Relaxed point defects in Ba2Bi2O5 (P21/c)

Each is one defect in a periodic cell, named by the atoms that it adds and removes. Nearby atoms may have rearranged, and its site needn't be the most stable one. Unless it was free, the lattice is the bulk crystal's, which may come from another functional.

Ca in place of one Bi atom (Ba12Bi11CaO30, charge -1), loosely relaxed in r2SCAN:
54
Lattice="1.0898 7.5428 -6.0699 8.5045 0 -6.0986 -6.3249 -7.5428 -6.0413" pbc="T T T"
O 2.678 -3.622 -15.11
Ba 5.179 3.242 -14.047
Bi 3.412 -0.937 -13.813
O 4.685 0.716 -13.614
Bi 1.452 -4.65 -13.499
O 0.128 -3.056 -13.505
Ba -0.27 -0.522 -13.514
O 4.575 -2.016 -12.471
O -0.079 1.943 -11.961
O 2.175 -0.442 -11.927
Ca 2.956 -2.671 -10.811
Ba -2.802 0.626 -10.822
Ba 4.654 0.573 -10.838
Bi 2.866 4.701 -10.797
O 6.999 6.863 -10.663
O 4.29 -4.43 -10.646
O -0.476 -0.645 -10.581
O 4.171 3.091 -10.566
Ba 6.542 4.31 -10.556
Bi 0.928 -6.646 -10.522
Ba -0.88 -3.188 -10.533
Bi 0.936 0.86 -10.48
O 3.98 5.792 -9.37
O -3.493 -1.682 -9.348
O 1.5 -3.611 -9.229
O 4.019 -1.566 -9.208
O 1.623 3.867 -9.045
O -0.668 -5.788 -8.918
O -0.641 1.744 -8.88
O 6.646 1.873 -8.896
Bi 2.416 -0.957 -7.806
Ba 4.113 3.206 -7.81
Bi 2.324 6.594 -7.762
Ba -3.335 -4.33 -7.714
O -3.748 -6.901 -7.561
Bi 0.448 -4.588 -7.582
O -0.993 -3.105 -7.581
O -0.971 4.422 -7.558
Ba 6.009 -0.553 -7.528
Ba -1.396 -0.549 -7.449
O 3.613 0.713 -7.429
Bi 0.404 2.879 -7.446
O 3.398 -2.102 -6.314
O 3.387 5.467 -6.329
O 1.069 7.502 -6.11
O 1.042 -0.152 -5.935
O -1.236 1.975 -5.861
O 6.155 1.995 -5.898
Ba 3.543 0.568 -4.727
Bi 1.754 4.704 -4.694
O -1.532 -0.655 -4.468
O 3.071 3.112 -4.466
Ba -1.935 -3.237 -4.447
Bi -0.142 0.882 -4.422

Ca in place of one Bi atom (Ba12Bi11CaO30, charge +1), loosely relaxed in r2SCAN:
54
Lattice="1.0898 7.5428 -6.0699 8.5045 0 -6.0986 -6.3249 -7.5428 -6.0413" pbc="T T T"
Ba 5.223 3.176 -13.985
Bi 3.389 -0.961 -13.822
O 4.637 0.688 -13.63
Bi 1.514 -4.631 -13.537
Ba -0.303 -0.574 -13.513
O 4.512 -2.053 -12.457
O 9.583 7.501 -12.133
O -0.108 -5.443 -11.947
O 2.149 -0.452 -11.925
O 0.096 1.955 -11.911
Ba 4.673 0.582 -10.852
Ca 2.934 -2.582 -10.799
Ba -2.85 0.639 -10.79
O -0.534 -0.649 -10.673
Bi 2.856 4.627 -10.715
Ba 6.56 4.356 -10.554
O 6.986 6.945 -10.642
Bi 0.949 -6.598 -10.523
O 4.105 -4.422 -10.539
O 4.209 3.079 -10.457
Ba -0.923 -3.167 -10.43
Bi 0.95 0.738 -10.405
O 3.914 5.853 -9.367
O -3.499 -1.752 -9.338
O 4.071 -1.499 -9.204
O -0.693 1.757 -8.956
O 1.643 3.854 -9.024
O -0.663 -5.65 -8.906
O 6.92 1.645 -8.94
O 1.539 -2.7 -8.768
Ba -3.435 -4.334 -7.789
Bi 2.562 -1.1 -7.752
Bi 2.332 6.619 -7.756
Ba 4.081 3.199 -7.711
O 6.447 4.419 -7.729
O -3.749 -6.877 -7.558
O -0.957 4.401 -7.58
Ba -1.448 -0.615 -7.5
Ba 6.097 -0.588 -7.478
O 3.652 0.657 -7.465
Bi 0.38 2.828 -7.49
Bi 0.307 -4.616 -7.36
O -1.134 -3.176 -7.387
O 1.069 -0.306 -6.515
O 3.51 -2.155 -6.254
O 3.421 5.507 -6.335
O -1.301 1.957 -5.882
Bi 1.76 4.71 -4.766
Ba 3.536 0.571 -4.729
O -1.481 -0.697 -4.6
O 3.097 3.119 -4.6
Ba -2.013 -3.264 -4.465
Bi -0.21 0.909 -4.444
O 0.509 3.734 -3.135

Ca in place of one Bi atom (Ba12Bi11CaO30, atomic moments summing to 0.9 μB), loosely relaxed in r2SCAN:
54
Lattice="1.0898 7.5428 -6.0699 8.5045 0 -6.0986 -6.3249 -7.5428 -6.0413" pbc="T T T"
Ba 5.18 3.217 -14.005
Bi 3.39 -0.956 -13.81
O 0.141 -3.094 -13.747
O 4.644 0.695 -13.602
Bi 1.507 -4.636 -13.54
Ba -0.299 -0.546 -13.535
O 4.535 -2.055 -12.467
O -0.02 1.947 -11.953
O -0.111 -5.45 -11.937
O 2.165 -0.466 -11.926
Ca 2.94 -2.638 -10.8
Ba -2.818 0.623 -10.81
Ba 4.64 0.583 -10.816
Bi 2.869 4.669 -10.754
O 6.983 6.929 -10.656
O 4.183 -4.442 -10.583
O -0.491 -0.658 -10.639
Ba 6.567 4.338 -10.564
Bi 0.945 -6.613 -10.525
Bi 0.936 0.811 -10.458
O 4.209 3.102 -10.495
Ba -0.888 -3.18 -10.437
O 3.933 5.846 -9.365
O -3.485 -1.724 -9.337
O 4.042 -1.562 -9.201
O 1.628 3.868 -9.033
O -0.634 -5.673 -8.917
O 1.56 -3.173 -8.884
O -0.657 1.73 -8.915
O 6.836 1.708 -8.922
Ba -3.371 -4.333 -7.768
Bi 2.442 -1.046 -7.793
Bi 2.322 6.618 -7.763
Ba 4.099 3.212 -7.743
O -3.759 -6.877 -7.557
O -0.976 4.404 -7.569
O -1.058 -3.123 -7.456
Ba -1.453 -0.567 -7.46
Ba 6.032 -0.579 -7.507
O 3.636 0.682 -7.477
Bi 0.391 2.856 -7.472
Bi 0.391 -4.579 -7.437
O 3.438 -2.11 -6.283
O 3.411 5.505 -6.344
O 1.055 -0.178 -6.119
O 1.074 7.485 -6.056
O -1.278 1.953 -5.875
Ba 3.518 0.568 -4.769
Bi 1.774 4.714 -4.745
O 3.106 3.123 -4.567
Ba -1.992 -3.26 -4.465
O -1.539 -0.688 -4.55
Bi -0.184 0.863 -4.463
O 0.53 3.778 -3.094
